Relaxed structures from a DFT study of the reaction Cl* → Cl(g) (desorption of a radical) at a surface As atom on otherwise clean GaAs(001)-c(4×4)β

They can include metastable forms and reference structures, such as a clean host or a free molecule. Learned potentials proposed many of the starting structures, and made any amorphous part.

A slab (As38ClGa24H12, net moment 1 μB), relaxed in r2SCAN+rVV10 with the first 28 atoms held:
75
Lattice="11.2954 0 0 0 11.2954 0 0 0 25" pbc="T T F"
H 0.589 0.589 6
H 6.237 0.589 6
H 2.235 2.235 6
H 7.882 2.235 6
H 5.058 5.058 6
H 10.706 5.058 6
H 0.589 6.237 6
H 6.237 6.237 6
H 2.235 7.882 6
H 7.882 7.882 6
H 5.058 10.706 6
H 10.706 10.706 6
As 1.412 1.412 6.994
As 7.06 1.412 6.994
As 4.236 4.236 6.994
As 9.883 4.236 6.994
As 1.412 7.06 6.994
As 7.06 7.06 6.994
As 4.236 9.883 6.994
As 9.883 9.883 6.994
Ga 2.824 0 8.406
Ga 8.472 0 8.406
Ga 0 2.824 8.406
Ga 5.648 2.824 8.406
Ga 2.824 5.648 8.406
Ga 8.472 5.648 8.406
Ga 0 8.472 8.406
Ga 5.648 8.472 8.406
As 9.878 1.435 9.823
As 4.218 1.467 9.823
As 1.467 4.218 9.823
As 7.086 4.209 9.81
As 4.209 7.086 9.81
As 9.888 7.112 9.813
As 1.435 9.878 9.823
As 7.112 9.888 9.813
Ga 0.048 0.048 11.246
Ga 5.682 0.043 11.18
Ga 8.542 2.892 11.249
Ga 5.604 5.604 11.185
Ga 0.043 5.682 11.18
Ga 2.892 8.542 11.249
Ga 8.631 8.631 11.249
Ga 2.889 2.889 11.313
As 7.107 7.107 12.387
As 7.097 1.459 12.619
As 9.991 4.258 12.622
As 1.459 7.097 12.619
As 4.258 9.991 12.622
As 1.456 1.456 12.668
As 4.263 4.263 12.808
As 9.992 9.992 12.803
Ga 8.488 5.743 13.786
Ga 5.743 8.488 13.786
Ga 2.867 0.06 14.131
Ga 8.612 0.289 14.141
Ga 0.06 2.867 14.131
Ga 0.289 8.612 14.141
Ga 5.599 2.642 14.157
Ga 2.642 5.599 14.157
As 7.145 4.353 15.266
As 4.353 7.146 15.265
As 9.846 7.118 15.276
As 7.118 9.846 15.276
As 4.205 1.365 15.718
As 10.003 1.561 15.709
As 1.365 4.205 15.718
As 1.561 10.003 15.709
As 8.905 3.498 16.788
As 10.738 5.342 16.779
As 5.985 5.985 16.759
As 8.273 8.273 16.758
As 3.498 8.904 16.789
As 5.342 10.738 16.779
Cl 4.558 4.56 17.707

A slab (As38Ga24H12), relaxed in r2SCAN+rVV10 with the first 28 atoms held:
74
Lattice="11.2954 0 0 0 11.2954 0 0 0 25" pbc="T T F"
H 0.589 0.589 6
H 6.237 0.589 6
H 2.235 2.235 6
H 7.882 2.235 6
H 5.058 5.058 6
H 10.706 5.058 6
H 0.589 6.237 6
H 6.237 6.237 6
H 2.235 7.882 6
H 7.882 7.882 6
H 5.058 10.706 6
H 10.706 10.706 6
As 1.412 1.412 6.994
As 7.06 1.412 6.994
As 4.236 4.236 6.994
As 9.883 4.236 6.994
As 1.412 7.06 6.994
As 7.06 7.06 6.994
As 4.236 9.883 6.994
As 9.883 9.883 6.994
Ga 2.824 0 8.406
Ga 8.472 0 8.406
Ga 0 2.824 8.406
Ga 5.648 2.824 8.406
Ga 2.824 5.648 8.406
Ga 8.472 5.648 8.406
Ga 0 8.472 8.406
Ga 5.648 8.472 8.406
As 9.88 1.427 9.82
As 4.218 1.474 9.819
As 1.474 4.218 9.819
As 7.09 4.201 9.814
As 4.201 7.09 9.814
As 9.894 7.109 9.817
As 1.427 9.88 9.82
As 7.109 9.894 9.816
Ga 5.683 0.062 11.181
Ga 5.609 5.609 11.176
Ga 0.062 5.683 11.182
Ga 8.623 8.624 11.246
Ga 0.044 0.045 11.252
Ga 2.892 2.891 11.314
Ga 8.547 2.873 11.251
Ga 2.873 8.547 11.252
As 7.104 7.105 12.39
As 10.021 4.233 12.596
As 4.233 10.021 12.595
As 1.457 1.457 12.666
As 7.103 1.456 12.651
As 1.456 7.103 12.653
As 4.269 4.269 12.801
As 9.983 9.984 12.804
Ga 8.515 5.707 13.734
Ga 5.709 8.518 13.734
Ga 2.861 0.071 14.137
Ga 0.071 2.861 14.137
Ga 8.617 0.262 14.172
Ga 5.603 2.669 14.171
Ga 2.671 5.603 14.172
Ga 0.26 8.617 14.173
As 7.176 4.41 15.275
As 9.807 7.057 15.271
As 4.411 7.176 15.273
As 7.057 9.808 15.273
As 4.199 1.386 15.724
As 10.015 1.557 15.72
As 1.386 4.2 15.723
As 1.557 10.015 15.719
As 6.203 6.204 16.721
As 8.019 8.018 16.728
As 8.911 3.497 16.797
As 10.743 5.325 16.788
As 3.495 8.908 16.795
As 5.322 10.741 16.789
